Relaxed structures from a DFT study of an N dangling bond (backed by three Ga) near the interface of SiO2 on the polar faces of Al0.25Ga0.75N

They can include metastable forms and reference structures, such as a clean host or a free molecule. Learned potentials proposed many of the starting structures, and made any amorphous part.

A reaction's end (Al20Ga59H7N75O73Si33, net moment 1 μB), relaxed in HSE06:
267
Lattice="11.4786 0 0 -0.4415 11.4701 0 0.8757 -0.6175 24.9292" pbc="T T T"
N 8.499 7.182 0.497
N 2.299 8.841 0.46
N 4.632 11.06 0.6
N 9.399 4.159 0.695
N 6.235 4.894 0.746
N 3.294 5.712 0.7
N 0.163 6.445 0.713
N 5.429 7.939 0.698
N 1.886 0.413 0.887
N 10.375 1.135 0.946
N 7.228 1.906 0.882
N 1.017 3.391 0.882
N 10.756 9.565 0.862
N 7.79 10.324 0.862
N 4.138 2.682 0.961
Ga 10.297 7.714 1.244
Ga 4.096 9.3 1.224
Ga 3.752 0.839 1.326
Ga 8.025 5.41 1.253
Ga 1.925 7.031 1.268
Ga 7.224 8.515 1.317
Al 1.053 10.063 1.295
Ga 6.798 0.085 1.361
Ga 9.015 2.395 1.418
Ga 2.788 3.966 1.409
Ga 11.147 4.703 1.353
Al 5.016 6.175 1.372
Al 0.594 1.65 1.48
Ga 5.909 3.171 1.504
Al 9.491 10.857 1.451
N 8.034 5.453 3.243
N 10.276 7.722 3.22
N 4.108 9.229 3.225
N 1.105 9.983 3.211
N 6.777 0.09 3.311
N 3.73 0.854 3.296
N 0.629 1.643 3.338
N 11.168 4.695 3.296
N 5.005 6.22 3.274
N 1.975 7.013 3.255
N 7.162 8.486 3.264
N 9.447 10.797 3.322
N 8.976 2.408 3.359
N 5.911 3.209 3.416
N 2.81 4 3.352
Ga 1.954 0.327 3.884
Ga 10.325 1.126 3.937
Ga 4.122 2.659 3.944
Ga 1.034 3.441 3.945
Ga 9.39 4.214 3.929
Al 6.319 4.979 3.92
Al 3.263 5.749 3.906
Ga 0.167 6.485 3.879
Ga 8.514 7.223 3.897
Al 5.424 7.989 3.865
Al 2.387 8.758 3.885
Ga 10.785 9.502 3.867
Ga 7.662 10.276 3.921
Ga 4.577 11.021 3.923
Ga 7.211 1.876 3.972
N 1.941 0.341 5.828
N 6.326 4.976 5.816
N 3.234 5.757 5.809
N 8.524 7.248 5.849
N 5.417 8.027 5.777
N 2.406 8.739 5.812
N 10.777 9.514 5.814
N 10.32 1.115 5.87
N 7.192 1.842 5.906
N 4.115 2.652 5.885
N 0.997 3.447 5.876
N 9.441 4.218 5.875
N 0.188 6.455 5.852
N 7.625 10.31 5.877
N 4.6 11.009 5.887
Al 1.93 6.983 6.42
Al 4.145 9.255 6.448
Ga 9.433 10.782 6.448
Al 6.767 0.089 6.483
Ga 3.701 0.843 6.477
Ga 0.619 1.625 6.469
Ga 8.982 2.4 6.456
Ga 5.897 3.19 6.485
Ga 2.782 3.961 6.453
Al 11.185 4.698 6.451
Ga 8.079 5.466 6.516
Ga 5.012 6.25 6.498
Ga 10.305 7.745 6.458
Ga 7.176 8.508 6.495
Ga 1.058 10.032 6.453
N 11.185 4.667 8.335
N 1.932 6.962 8.324
N 6.762 0.108 8.379
N 3.674 0.886 8.432
N 0.651 1.579 8.412
N 8.978 2.386 8.374
N 5.867 3.229 8.44
N 2.812 3.92 8.388
N 10.278 7.771 8.404
N 4.181 9.232 8.362
N 1.068 10.094 8.418
N 9.44 10.767 8.383
N 8.036 5.445 8.467
N 5.063 6.247 8.492
N 7.135 8.482 8.46
Al 4.118 2.678 8.936
Ga 0.119 6.463 8.932
Ga 2.385 8.762 8.909
Al 1.956 0.37 9.038
Ga 10.31 1.102 8.966
Ga 7.209 1.911 9.018
Ga 1.034 3.391 9.031
Ga 9.417 4.166 9.013
Ga 3.28 5.684 9.026
Ga 7.659 10.283 8.997
Ga 4.563 11.041 9.02
Al 6.321 4.953 9.133
Ga 8.514 7.24 9.101
Al 5.425 8.008 9.147
Ga 10.778 9.537 9.07
N 4.087 2.725 10.774
N 2.36 8.689 10.845
N 10.3 1.116 10.868
N 9.434 4.106 10.923
N 0.157 6.487 10.856
N 7.694 10.292 10.915
N 1.99 0.386 10.99
N 7.255 1.915 10.967
N 0.992 3.309 10.976
N 3.205 5.723 11.009
N 8.535 7.243 11.041
N 4.531 11.021 11.009
N 6.315 4.931 11.094
N 5.344 8.078 11.139
N 10.826 9.579 11.069
Al 1.877 6.953 11.162
Ga 6.794 0.113 11.514
Ga 3.799 0.996 11.478
Al 0.547 1.539 11.546
Al 9.023 2.369 11.543
Ga 11.198 4.673 11.515
Ga 9.433 10.832 11.532
Ga 5.821 3.081 11.574
Ga 2.748 3.892 11.643
Ga 1.175 10.048 11.553
Ga 8.162 5.407 11.658
Ga 10.333 7.737 11.731
Ga 7.219 8.543 11.678
Al 3.942 9.332 11.652
Ga 4.973 6.216 11.795
O 5.08 2 13.033
O 2.696 9.717 13.106
O 11.713 0.943 13.159
O 9.318 2.135 13.233
H 2.801 3.783 13.167
O 11.381 5.147 13.25
H 10.543 7.849 13.25
O 6.936 -0.069 13.283
O 8.696 5.254 13.373
O 7.526 8.922 13.445
O 4.978 6.05 13.623
O 9.081 11.043 13.719
Si 10.3 1.082 13.94
Si 7.498 10.413 14.03
Si 10.083 5.236 14.184
Si 5.209 2.275 14.643
O 3.281 7.692 14.657
Si 3.01 9.271 14.687
O 6.383 3.414 14.786
O 4.387 10.049 14.929
Si 4.146 6.351 14.968
O 3.736 2.711 15.152
O 10.17 3.999 15.215
O 3.006 5.22 15.241
O 10.091 6.545 15.173
O 10.637 1.457 15.473
O 5.614 1.016 15.557
O 6.923 10.479 15.553
O 1.163 3.229 15.683
Si 2.694 3.743 15.824
O 1.88 9.54 15.813
O 7.756 5.577 15.9
Si 5.379 10.92 15.858
Si 11.076 2.946 16
Si 7.128 4.065 16.077
O 5.056 6.56 16.334
Si 8.949 6.656 16.291
O 8.639 8.251 16.528
O 8.147 3.002 16.74
O 10.922 9.636 16.653
O 5.939 4.257 17.164
Si 0.971 9.383 17.161
O 2.971 3.788 17.394
Si 9.474 9.378 17.356
O 4.905 10.576 17.355
O 10.632 3.045 17.566
O 8.616 10.729 17.633
Si 5.597 5.754 17.67
O 9.47 6.166 17.744
O 1.089 7.931 17.921
Si 9.08 2.956 18.073
O 1.436 10.532 18.227
O 6.926 6.268 18.498
O 4.393 5.631 18.728
Si 3.136 4.605 18.753
Si 5.385 -0.459 18.91
O 8.89 1.578 18.87
Si 8.436 5.766 18.926
O 9.877 8.901 18.853
Si 8.482 0.03 18.961
O 1.836 5.538 18.988
O 4.502 0.889 19.121
O 8.593 4.154 19.065
O 6.911 -0.076 19.176
Si 1.391 7.062 19.284
Si 1.687 -0.378 19.748
O 3.404 3.423 19.81
O 4.454 9.731 19.798
O 2.103 1.171 19.946
O 2.613 7.809 20.028
Si 3.585 1.844 20.073
Si 9.959 9.834 20.184
O 11.196 10.861 20.173
O 8.916 6.483 20.286
O 11.583 6.888 20.275
O 8.669 10.78 20.269
Si 3.271 9.109 20.723
O 2.146 10.265 20.8
Si 10.191 7.122 21.056
O 10.049 8.713 21.322
O 4.314 1.865 21.512
O 5.856 -0.228 22.079
O 3.635 8.683 22.254
Si 5.249 1.152 22.595
O 10.103 6.465 22.567
O 5.398 4.291 23.167
O 6.176 8.654 23.169
O 11.489 4.286 23.304
O 2.775 4.81 23.27
O 1.54 7.337 23.265
O 10.227 1.924 23.392
O 6.395 1.976 23.391
O 8.786 4.098 23.391
O 7.414 6.276 23.411
O 1.573 0.884 23.531
Ga 6.038 10.389 23.534
O 8.222 -0.547 23.605
O 4.684 6.661 23.57
O 8.754 8.345 23.583
Si 2.698 8.386 23.566
O 10.352 10.357 23.646
O 4.164 0.564 23.731
H 3.445 2.874 23.676
Ga 7.019 3.74 23.723
Ga 1.186 5.594 23.685
Si 8.968 6.761 23.687
O 1.988 9.858 23.702
Si 10.216 3.466 23.808
Si 4.225 5.114 23.825
Ga 11.3 0.598 23.895
Si 6.168 7.257 23.851
Si 8.881 9.867 24.025
Si 2.727 -0.07 24.059
H 8.073 1.255 24.788
H 1.918 2.732 24.788
H 11.581 9.048 24.772
H 5.114 2.099 24.877
